Relaxed crystal structures

Ca6PdSi2 (P-62m), relaxed in r2SCAN+rVV10:
{"group": "P-62m", "cell": {"a": 7.92, "c": 4.508}, "sites": [["Pd", "1a", 0, 0, 0], ["Si", "2d", "1/3", "2/3", 0.5], ["Ca", "3g", 0.2572, 0, 0.5], ["Ca", "3f", 0.5808, 0, 0]]}

Cs6PdH2 (P-3m1), relaxed in r2SCAN+rVV10:
{"group": "P-3m1", "cell": {"a": 5.538, "c": 22.328}, "sites": [["Pd", "1a", 0, 0, 0], ["H", "2c", 0, 0, 0.0752], ["Cs", "2d", "1/3", "2/3", 0.061], ["Cs", "2c", 0, 0, 0.2115], ["Cs", "2d", "1/3", "2/3", 0.5977]]}

K6PdH2 (P-3m1), relaxed in r2SCAN+rVV10:
{"group": "P-3m1", "cell": {"a": 4.939, "c": 19.949}, "sites": [["Pd", "1a", 0, 0, 0], ["H", "2c", 0, 0, 0.0843], ["K", "2d", "1/3", "2/3", 0.0713], ["K", "2c", 0, 0, 0.2252], ["K", "2d", "1/3", "2/3", 0.594]]}

Cs6Rb2Pd (Fm-3m), relaxed in r2SCAN+rVV10:
{"group": "Fm-3m", "cell": {"a": 14.824}, "sites": [["Pd", "4a", 0, 0, 0], ["Rb", "8c", 0.25, 0.25, 0.25], ["Cs", "24e", 0.2319, 0, 0]]}

Rb6Ba2Pd (P-3m1), relaxed in r2SCAN+rVV10:
{"group": "P-3m1", "cell": {"a": 4.774, "c": 32.968}, "sites": [["Pd", "1a", 0, 0, 0], ["Ba", "2d", "1/3", "2/3", 0.0493], ["Rb", "2c", 0, 0, 0.1745], ["Rb", "2d", "1/3", "2/3", 0.6949], ["Rb", "2d", "1/3", "2/3", 0.4353]]}

Cs6Ba2Pd (P-3m1), relaxed in r2SCAN+rVV10:
{"group": "P-3m1", "cell": {"a": 4.96, "c": 34.801}, "sites": [["Pd", "1a", 0, 0, 0], ["Ba", "2d", "1/3", "2/3", 0.0445], ["Cs", "2c", 0, 0, 0.1645], ["Cs", "2d", "1/3", "2/3", 0.7021], ["Cs", "2d", "1/3", "2/3", 0.4331]]}

Rb2Ba6Pd (P-3m1), relaxed in optB86b-vdW:
{"group": "P-3m1", "cell": {"a": 4.498, "c": 30.15}, "sites": [["Pd", "1a", 0, 0, 0], ["Ba", "2d", "1/3", "2/3", 0.0575], ["Ba", "2c", 0, 0, 0.1808], ["Ba", "2d", "1/3", "2/3", 0.7014], ["Rb", "2d", "1/3", "2/3", 0.4296]]}

Ba6PdPt2 (P-3m1), relaxed in r2SCAN+rVV10:
{"group": "P-3m1", "cell": {"a": 4.561, "c": 22.221}, "sites": [["Pd", "1a", 0, 0, 0], ["Pt", "2d", "1/3", "2/3", 0.6664], ["Ba", "2c", 0, 0, 0.2585], ["Ba", "2d", "1/3", "2/3", 0.9226], ["Ba", "2d", "1/3", "2/3", 0.4084]]}

Cs2Rb6Pd (P-3m1), relaxed in r2SCAN+rVV10:
{"group": "P-3m1", "cell": {"a": 5.729, "c": 25.358}, "sites": [["Pd", "1a", 0, 0, 0], ["Cs", "2d", "1/3", "2/3", 0.0424], ["Rb", "2c", 0, 0, 0.143], ["Rb", "2d", "1/3", "2/3", 0.7203], ["Rb", "2d", "1/3", "2/3", 0.4258]]}

Rb6PdH2 (C2/m), relaxed in r2SCAN+rVV10:
{"group": "C2/m", "cell": {"a": 8.94, "b": 16.119, "c": 7.269, "beta": 109.55}, "sites": [["Pd", "2a", 0, 0, 0], ["H", "4i", 0.0765, 0, 0.246], ["Rb", "4i", 0.7698, 0, 0.288], ["Rb", "8j", 0.2423, 0.1545, 0.2258]]}

Rb6PdH2 (I4/mmm), relaxed in r2SCAN+rVV10:
{"group": "I4/mmm", "cell": {"a": 4.463, "c": 44.103}, "sites": [["Pd", "2a", 0, 0, 0], ["H", "4e", 0, 0, 0.0385], ["Rb", "4e", 0, 0, 0.4621], ["Rb", "4e", 0, 0, 0.1122], ["Rb", "4e", 0, 0, 0.2968]]}

Na2Ba6Pd (Fm-3m), relaxed in optB86b-vdW:
{"group": "Fm-3m", "cell": {"a": 12.32}, "sites": [["Pd", "4a", 0, 0, 0], ["Na", "8c", 0.25, 0.25, 0.25], ["Ba", "24e", 0.249, 0, 0]]}

Ba6Sr2Pd (Fm-3m), relaxed in r2SCAN+rVV10:
{"group": "Fm-3m", "cell": {"a": 12.711}, "sites": [["Pd", "4a", 0, 0, 0], ["Sr", "8c", 0.25, 0.25, 0.25], ["Ba", "24e", 0.2461, 0, 0]]}
